Relaxed point defects in Cu4TiTe4 (I-42m)

Each is one defect in a periodic cell, named by the atoms that it adds and removes. Nearby atoms may have rearranged, and its site needn't be the most stable one. Unless it was free, the lattice is the bulk crystal's, which may come from another functional.

Ti in place of one Te atom (Cu24Te23Ti7, charge +4, atomic moments summing to 1.5 μB), relaxed in r2SCAN:
54
Lattice="2.9773 -8.9318 -6.0288 2.9773 8.9318 -6.0288 8.9318 -2.9773 6.0288" pbc="T T T"
Cu 5.649 -0.282 -9.5
Te 4.561 4.469 -7.578
Te 7.388 -4.503 -7.517
Te 4.603 -1.373 -7.516
Te 10.439 -1.409 -7.547
Ti 8.948 -2.992 -6.055
Ti 6.304 0.335 -6.095
Cu 3.011 5.966 -6.087
Cu 8.92 -5.972 -6.011
Cu 5.981 -2.951 -5.97
Cu 11.926 -2.966 -6.049
Cu 3.012 0.033 -6.008
Ti 8.831 2.897 -6.008
Cu 8.977 -0.083 -5.889
Cu 5.902 3.019 -5.924
Te 13.357 -1.39 -4.589
Te 4.528 7.387 -4.567
Te 7.378 -7.467 -4.516
Te 4.449 -4.505 -4.541
Te 10.477 -4.504 -4.541
Te 10.472 1.485 -4.511
Te 7.417 4.521 -4.496
Te 7.407 -1.506 -4.354
Te 4.462 1.46 -4.397
Cu 6.301 -5.61 -3.268
Cu 8.955 -8.933 -3.162
Cu 2.978 -2.937 -3.176
Cu 8.918 2.979 -3.156
Cu 8.995 -3.088 -3.061
Cu 2.925 3.091 -3.119
Cu 11.947 -5.938 -2.924
Cu 11.934 -0.045 -2.877
Cu 5.912 5.977 -2.851
Cu 5.942 0.008 -2.822
Te 10.412 -7.444 -1.57
Te 1.555 1.526 -1.593
Te 4.41 -1.548 -1.513
Te 10.377 -1.54 -1.511
Te 7.496 1.534 -1.503
Te 10.37 4.42 -1.543
Te 7.444 -4.451 -1.429
Cu 11.945 -8.932 -0.1
Cu 2.96 0.008 -0.051
Ti 11.892 0.019 -0.054
Cu 8.948 -5.975 -0.024
Ti 11.882 -5.946 -0.002
Cu 5.937 -2.964 0.016
Ti 5.956 -0.015 -0.005
Cu 8.928 -0.01 0.002
Te 10.37 -4.415 1.49
Te 7.485 -1.542 1.511
Te 10.392 1.558 1.458
Cu 8.923 -2.991 3.144
Ti 8.956 -2.956 5.953

Ti in place of one Te atom (Cu24Te23Ti7, charge -2, atomic moments summing to 1.7 μB), loosely relaxed in r2SCAN:
54
Lattice="2.9773 -8.9318 -6.0288 2.9773 8.9318 -6.0288 8.9318 -2.9773 6.0288" pbc="T T T"
Cu 6.177 0.227 -9.048
Te 4.514 -1.462 -7.669
Cu 7.593 1.657 -7.715
Te 7.414 -4.477 -7.566
Te 10.496 -1.379 -7.559
Te 4.586 4.554 -7.593
Ti 6.246 0.298 -6.331
Cu 8.904 0.182 -6.185
Cu 6.131 2.961 -6.187
Cu 3.021 -5.924 -6.075
Ti 8.979 -2.94 -6.074
Cu 3.098 0.043 -6.052
Ti 3.023 3.011 -6.106
Cu 3.043 6.001 -6.065
Cu 5.967 -2.897 -6.045
Cu 11.962 -2.918 -6.041
Ti 8.849 2.921 -5.981
Te 7.412 -7.402 -4.534
Te 4.551 -4.488 -4.547
Te 10.484 -4.479 -4.548
Te 7.473 -1.403 -4.496
Te 13.459 -1.425 -4.504
Te 4.572 1.547 -4.479
Te 10.53 1.474 -4.496
Te 7.409 4.584 -4.479
Te 4.522 7.495 -4.504
Cu 8.97 -8.922 -3.221
Cu 3.01 -2.936 -3.235
Cu 8.974 3.033 -3.186
Cu 2.955 3.085 -3.167
Cu 8.896 -3.102 -3.089
Cu 11.861 -6.001 -2.956
Cu 5.985 0.029 -2.891
Cu 11.95 0.015 -2.884
Cu 5.974 6.007 -2.87
Te 7.325 -4.573 -1.616
Te 10.406 -1.556 -1.562
Te 4.459 -1.521 -1.557
Te 1.573 1.549 -1.564
Te 10.371 -7.476 -1.536
Te 7.515 1.556 -1.533
Te 10.401 4.454 -1.539
Cu 8.909 -5.898 -0.054
Cu 8.968 -0.004 -0.051
Ti 11.913 -5.951 -0.029
Cu 5.983 -3.006 -0.041
Ti 0.023 0.023 -0.033
Cu 3.008 0.011 -0.045
Ti 5.971 0.013 -0.035
Cu 5.957 2.986 -0.01
Te 10.391 1.578 1.448
Te 10.41 -4.364 1.45
Te 7.514 -1.528 1.458
Cu 8.962 -2.96 3.133

Ti in place of one Te atom (Cu24Te23Ti7, charge +3, atomic moments summing to 0.8 μB), relaxed in r2SCAN:
54
Lattice="2.9773 -8.9318 -6.0288 2.9773 8.9318 -6.0288 8.9318 -2.9773 6.0288" pbc="T T T"
Cu 6.117 0.151 -9.146
Cu 7.611 1.624 -7.804
Te 4.516 -1.443 -7.72
Te 7.455 -4.449 -7.578
Te 10.514 -1.366 -7.564
Te 4.618 4.535 -7.596
Ti 6.178 0.223 -6.347
Cu 8.91 0.157 -6.168
Cu 6.134 2.942 -6.182
Cu 3.095 -5.898 -6.106
Cu 5.99 -2.854 -6.086
Ti 8.995 -2.93 -6.108
Cu 3.103 0.052 -6.11
Cu 8.948 -5.925 -6.044
Cu 11.995 -2.894 -6.008
Cu 3.086 6.015 -6.034
Te 4.566 -4.426 -4.574
Te 10.483 -4.432 -4.565
Te 10.534 1.519 -4.564
Te 7.425 -7.357 -4.521
Te 7.448 -1.381 -4.502
Te 13.503 -1.352 -4.509
Te 4.573 1.508 -4.532
Te 7.447 4.557 -4.536
Te 4.591 7.504 -4.499
Cu 8.992 -8.894 -3.23
Cu 3.032 -2.876 -3.246
Cu 8.982 3.024 -3.178
Cu 3.003 3.083 -3.163
Cu 8.93 -3.056 -3.095
Cu 11.88 -5.997 -3.019
Cu 11.955 0.061 -2.924
Cu 6.039 5.993 -2.904
Cu 5.99 0.052 -2.837
Te 7.345 -4.539 -1.667
Te 10.419 -7.458 -1.562
Te 4.443 -1.494 -1.552
Te 10.415 -1.497 -1.579
Te 1.609 1.564 -1.596
Te 7.542 1.587 -1.532
Te 10.444 4.481 -1.513
Cu 8.95 -5.862 -0.125
Cu 5.996 -2.97 -0.091
Ti 0.095 0.069 -0.056
Ti 11.94 0.059 -0.112
Ti 5.982 -5.91 0.023
Ti 11.91 -5.938 -0.023
Ti 5.979 0.038 -0.02
Cu 8.966 0.007 -0.042
Cu 3.039 0.068 -0.032
Te 10.413 -4.346 1.421
Te 10.444 1.557 1.434
Te 7.516 -1.53 1.451
Cu 8.974 -2.94 3.121

Ti in place of one Te atom (Cu24Te23Ti7, charge +1, atomic moments summing to 0.8 μB), relaxed in r2SCAN:
54
Lattice="2.9773 -8.9318 -6.0288 2.9773 8.9318 -6.0288 8.9318 -2.9773 6.0288" pbc="T T T"
Cu 6.203 0.256 -9.068
Te 4.514 -1.462 -7.718
Cu 7.653 1.663 -7.729
Te 7.438 -4.454 -7.576
Te 10.489 -1.359 -7.573
Te 4.629 4.516 -7.587
Ti 6.24 0.268 -6.4
Cu 6.16 2.937 -6.161
Cu 3.059 -5.904 -6.109
Cu 5.98 -2.881 -6.073
Ti 8.99 -2.93 -6.109
Cu 3.096 0.042 -6.114
Cu 8.906 0.169 -6.143
Cu 3.102 6.019 -6.059
Cu 11.986 -2.889 -6.05
Te 4.554 -4.453 -4.573
Te 10.494 -4.433 -4.579
Te 7.425 -7.36 -4.537
Te 7.468 -1.404 -4.504
Te 13.485 -1.383 -4.521
Te 4.568 1.524 -4.537
Te 10.529 1.494 -4.539
Te 7.439 4.574 -4.522
Te 4.561 7.523 -4.508
Cu 8.978 -8.897 -3.236
Cu 3.017 -2.897 -3.247
Cu 8.986 3.032 -3.182
Cu 2.991 3.081 -3.174
Cu 8.939 -3.06 -3.104
Cu 11.883 -5.992 -3.016
Cu 5.988 0.04 -2.86
Cu 11.972 0.041 -2.916
Cu 5.992 6.012 -2.906
Te 7.37 -4.532 -1.651
Te 10.405 -7.455 -1.57
Te 4.446 -1.5 -1.56
Te 10.42 -1.503 -1.574
Te 1.597 1.566 -1.591
Te 7.531 1.581 -1.546
Te 10.44 4.47 -1.534
Cu 8.938 -5.885 -0.093
Cu 6 -2.971 -0.085
Cu 8.967 0.016 -0.052
Ti 11.948 0.057 -0.105
Ti 5.992 -5.905 0.041
Ti 11.916 -5.94 -0.036
Ti 5.975 0.036 -0.034
Ti 0.064 0.055 -0.049
Cu 3.03 0.059 -0.046
Cu 5.973 3.007 -0.023
Te 10.416 -4.348 1.42
Te 7.519 -1.518 1.45
Te 10.445 1.57 1.423
Cu 8.977 -2.94 3.118

Ti in place of one Te atom (Cu24Te23Ti7, charge -1, atomic moments summing to 0.9 μB), loosely relaxed in r2SCAN:
54
Lattice="2.9773 -8.9318 -6.0288 2.9773 8.9318 -6.0288 8.9318 -2.9773 6.0288" pbc="T T T"
Cu 6.18 0.243 -9.054
Te 4.494 -1.462 -7.683
Cu 7.58 1.627 -7.662
Te 4.589 4.545 -7.588
Te 7.423 -4.466 -7.544
Te 10.498 -1.381 -7.548
Ti 6.212 0.261 -6.332
Cu 8.902 0.155 -6.171
Cu 6.122 2.964 -6.189
Cu 3.018 -5.931 -6.09
Ti 8.99 -2.948 -6.083
Cu 3.059 6.008 -6.06
Cu 5.961 -2.884 -6.046
Cu 11.969 -2.919 -6.034
Cu 3.087 0.034 -6.046
Ti 8.869 2.938 -5.983
Te 4.53 -4.473 -4.567
Te 7.408 -7.4 -4.533
Te 10.49 -4.475 -4.541
Te 7.488 -1.418 -4.498
Te 13.455 -1.416 -4.508
Te 10.524 1.466 -4.497
Te 4.566 1.565 -4.499
Te 7.408 4.583 -4.483
Te 4.529 7.501 -4.502
Cu 8.962 -8.925 -3.224
Cu 3.003 -2.921 -3.236
Cu 8.98 3.036 -3.185
Cu 8.915 -3.089 -3.086
Cu 2.973 3.091 -3.149
Cu 11.87 -6.02 -2.966
Cu 5.993 0.04 -2.898
Cu 11.954 0.018 -2.887
Cu 5.978 6.011 -2.87
Te 7.333 -4.565 -1.631
Te 4.463 -1.517 -1.567
Te 1.578 1.549 -1.57
Te 10.371 -7.476 -1.542
Te 10.409 -1.543 -1.547
Te 7.523 1.56 -1.531
Te 10.41 4.455 -1.535
Cu 8.893 -5.912 -0.067
Cu 5.986 -3.004 -0.051
Cu 3.012 0.013 -0.051
Ti 11.944 0.044 -0.087
Ti 11.895 -5.952 -0.026
Ti 0.029 0.028 -0.029
Ti 5.97 0.015 -0.036
Cu 8.958 -0.005 -0.032
Cu 5.961 2.98 0.001
Te 10.388 -4.376 1.44
Te 10.413 1.566 1.446
Te 7.507 -1.534 1.461
Cu 8.963 -2.955 3.132

Ti in place of one Te atom (Cu24Te23Ti7, charge -3, atomic moments summing to 2.5 μB), loosely relaxed in r2SCAN:
54
Lattice="2.9773 -8.9318 -6.0288 2.9773 8.9318 -6.0288 8.9318 -2.9773 6.0288" pbc="T T T"
Cu 6.189 0.244 -9.061
Te 4.52 -1.437 -7.68
Cu 7.584 1.632 -7.686
Te 7.396 -4.467 -7.573
Te 10.506 -1.366 -7.584
Te 4.585 4.55 -7.593
Ti 6.233 0.249 -6.321
Cu 8.91 0.174 -6.181
Cu 6.128 2.956 -6.19
Cu 3.025 -5.922 -6.067
Ti 8.961 -2.919 -6.078
Cu 11.944 -2.918 -6.063
Cu 3.033 5.999 -6.071
Cu 5.975 -2.862 -6.024
Cu 3.087 0.03 -6.043
Ti 8.851 2.901 -5.972
Te 7.418 -7.387 -4.557
Te 4.572 -4.491 -4.54
Te 10.504 -4.491 -4.547
Te 7.485 -1.377 -4.451
Te 13.454 -1.429 -4.514
Te 4.596 1.525 -4.499
Te 10.535 1.467 -4.477
Te 7.41 4.583 -4.481
Te 4.52 7.498 -4.52
Cu 8.969 -8.905 -3.231
Cu 3.01 -2.945 -3.231
Cu 8.984 3.04 -3.187
Cu 2.961 3.08 -3.19
Cu 8.893 -3.128 -3.093
Cu 11.866 -5.996 -2.931
Cu 5.985 0.043 -2.887
Cu 11.951 -0.002 -2.878
Cu 5.972 6.01 -2.875
Te 7.334 -4.596 -1.603
Te 10.396 -1.567 -1.559
Te 4.463 -1.521 -1.561
Te 1.572 1.559 -1.571
Te 10.36 -7.489 -1.53
Te 7.521 1.564 -1.533
Te 10.4 4.458 -1.545
Cu 3.008 0.015 -0.061
Cu 8.965 0.002 -0.052
Ti 11.933 0.023 -0.069
Ti 11.919 -5.953 -0.025
Cu 8.919 -5.912 -0.028
Cu 5.985 -3.015 -0.049
Ti 5.973 0.019 -0.042
Cu 5.969 3.01 -0.03
Te 7.508 -1.527 1.449
Te 10.401 -4.355 1.475
Te 10.369 1.595 1.453
Cu 8.958 -2.949 3.132
Ti 8.949 -2.954 5.986

Ti in place of one Cu atom (Cu23Te24Ti7, charge +3), loosely relaxed in r2SCAN:
54
Lattice="2.9773 -8.9318 -6.0288 2.9773 8.9318 -6.0288 8.9318 -2.9773 6.0288" pbc="T T T"
Ti 5.967 -0.031 -9.036
Te 7.405 -4.522 -7.545
Te 4.461 -1.496 -7.493
Te 10.503 -1.458 -7.539
Te 7.427 1.468 -7.488
Te 4.506 4.537 -7.545
Cu 3.011 -5.976 -6.058
Cu 5.993 -3.019 -5.999
Ti 8.93 -2.975 -6.021
Cu 11.917 -3.029 -6.037
Cu 8.97 -0.056 -5.989
Cu 5.912 3.017 -5.996
Te 7.392 -7.391 -4.516
Te 4.501 -4.525 -4.515
Te 10.457 -4.517 -4.512
Te 13.367 -1.455 -4.511
Te 7.384 -1.447 -4.499
Te 4.512 1.454 -4.503
Te 10.462 1.452 -4.521
Te 7.403 4.516 -4.514
Te 4.546 7.404 -4.537
Cu 8.92 -8.928 -3.181
Cu 2.992 -2.969 -3.161
Cu 8.929 -2.972 -3.169
Cu 2.989 3.018 -3.187
Cu 8.902 2.954 -3.167
Cu 5.985 -5.953 -2.875
Cu 11.868 -6.003 -2.88
Cu 5.955 -0.002 -2.847
Cu 11.863 0.054 -2.836
Cu 6.011 5.909 -2.826
Te 1.535 1.542 -1.592
Te 10.364 4.398 -1.552
Te 10.359 -7.516 -1.499
Te 7.493 -4.412 -1.513
Te 4.406 -1.524 -1.518
Te 10.363 -1.527 -1.525
Te 7.494 1.531 -1.519
Cu 8.927 -5.954 -0.014
Ti 11.853 -6.012 0.046
Ti 5.997 -5.901 0.034
Cu 5.946 -2.965 0
Cu 11.878 -2.933 0.033
Ti 5.958 0.011 -0.008
Cu 8.926 -0.003 -0.007
Ti 11.906 -0.003 -0.003
Cu 2.985 0.059 -0.043
Cu 5.959 2.972 -0.006
Cu 11.88 2.987 -0.002
Te 10.379 -4.43 1.511
Te 7.477 -1.522 1.501
Te 10.36 1.537 1.502
Cu 8.906 -2.984 3.116
Ti 8.945 -2.987 5.871

Ti in place of one Cu atom (Cu23Te24Ti7, charge +1, atomic moments summing to 1.6 μB), loosely relaxed in r2SCAN:
54
Lattice="2.9773 -8.9318 -6.0288 2.9773 8.9318 -6.0288 8.9318 -2.9773 6.0288" pbc="T T T"
Cu 6.005 -0.002 -9.201
Te 10.465 -1.455 -7.558
Te 4.518 -1.41 -7.561
Te 4.516 4.495 -7.563
Te 7.398 -4.518 -7.541
Te 7.405 1.441 -7.545
Cu 11.881 -3.029 -6.073
Cu 5.98 -2.932 -6.071
Ti 2.99 -5.955 -6.044
Ti 8.927 -2.974 -6.03
Cu 8.939 -0.005 -6.035
Cu 5.959 2.972 -6.037
Te 7.382 -7.404 -4.527
Te 10.45 -4.513 -4.517
Te 4.576 -4.43 -4.464
Te 13.286 -1.517 -4.472
Te 7.402 -1.431 -4.518
Te 4.525 1.444 -4.525
Te 10.459 1.445 -4.519
Te 7.393 4.502 -4.517
Te 4.51 7.357 -4.512
Cu 8.893 -8.949 -3.198
Cu 8.922 -2.969 -3.178
Cu 2.948 -2.947 -3.159
Cu 3.012 2.999 -3.197
Cu 8.918 2.965 -3.181
Cu 11.942 -5.933 -2.874
Cu 5.958 5.932 -2.853
Cu 6.005 -5.992 -2.826
Cu 5.956 -0.01 -2.85
Cu 11.864 0.013 -2.832
Te 10.303 -7.399 -1.564
Te 1.597 1.435 -1.584
Te 7.491 -4.407 -1.51
Te 4.43 -1.545 -1.513
Te 10.352 -1.535 -1.506
Te 7.487 1.529 -1.519
Te 10.358 4.375 -1.526
Ti 5.95 -5.951 -0.002
Cu 8.906 -5.909 0.045
Ti 11.908 -5.865 -0.002
Cu 5.948 -2.984 0.006
Cu 11.907 -2.955 -0.003
Cu 2.989 -0.056 0.032
Ti 5.955 0.008 -0.01
Cu 8.922 0.003 0.004
Ti 11.908 -0.003 -0.005
Cu 11.911 2.944 -0.012
Cu 5.955 2.97 0
Ti 11.899 5.862 -0.008
Te 10.367 -4.384 1.529
Te 7.471 -1.526 1.507
Te 10.375 1.527 1.518
Cu 8.863 -2.995 3.158

Ti in place of one Cu atom (Cu23Te24Ti7, charge +2, atomic moments summing to 0.8 μB), loosely relaxed in r2SCAN:
54
Lattice="2.9773 -8.9318 -6.0288 2.9773 8.9318 -6.0288 8.9318 -2.9773 6.0288" pbc="T T T"
Ti 5.958 -0.024 -9.132
Te 10.483 -1.454 -7.551
Te 7.4 -4.526 -7.544
Te 4.473 -1.486 -7.495
Te 7.422 1.467 -7.505
Te 4.511 4.524 -7.55
Cu 3.01 -5.952 -6.064
Cu 5.991 -3.013 -6
Ti 8.928 -2.976 -6.024
Cu 11.892 -3.014 -6.046
Cu 8.958 -0.044 -6
Ti 2.976 2.981 -6.026
Cu 5.92 3.009 -6.004
Te 4.589 7.364 -4.571
Te 7.397 -7.395 -4.515
Te 4.502 -4.518 -4.516
Te 10.457 -4.518 -4.513
Te 7.392 -1.446 -4.497
Te 13.31 -1.392 -4.548
Te 4.512 1.458 -4.498
Te 10.452 1.456 -4.514
Te 7.406 4.508 -4.511
Cu 8.925 -8.934 -3.183
Cu 2.983 -2.964 -3.17
Cu 8.932 -2.974 -3.17
Cu 2.97 2.994 -3.175
Cu 8.918 2.974 -3.154
Cu 5.981 -5.953 -2.87
Cu 11.883 -5.988 -2.873
Cu 5.957 0 -2.846
Cu 11.864 0.044 -2.83
Cu 5.993 5.91 -2.833
Te 1.529 1.525 -1.557
Te 10.359 -7.506 -1.51
Te 7.495 -4.417 -1.514
Te 4.421 -1.537 -1.525
Te 10.361 -1.528 -1.513
Te 7.494 1.533 -1.517
Te 10.379 4.412 -1.521
Cu 8.925 -5.962 -0.01
Ti 11.857 -6.005 0.035
Ti 5.989 -5.91 0.024
Cu 5.952 -2.974 -0.002
Cu 11.883 -2.936 0.036
Cu 3.008 0.043 -0.049
Ti 5.959 0.002 -0.006
Cu 8.925 -0.001 0.001
Cu 5.957 2.971 -0.004
Cu 11.891 2.965 -0.006
Te 10.37 -4.429 1.509
Te 7.484 -1.534 1.507
Te 10.366 1.536 1.512
Cu 8.918 -2.991 3.149
Ti 8.937 -2.974 5.975
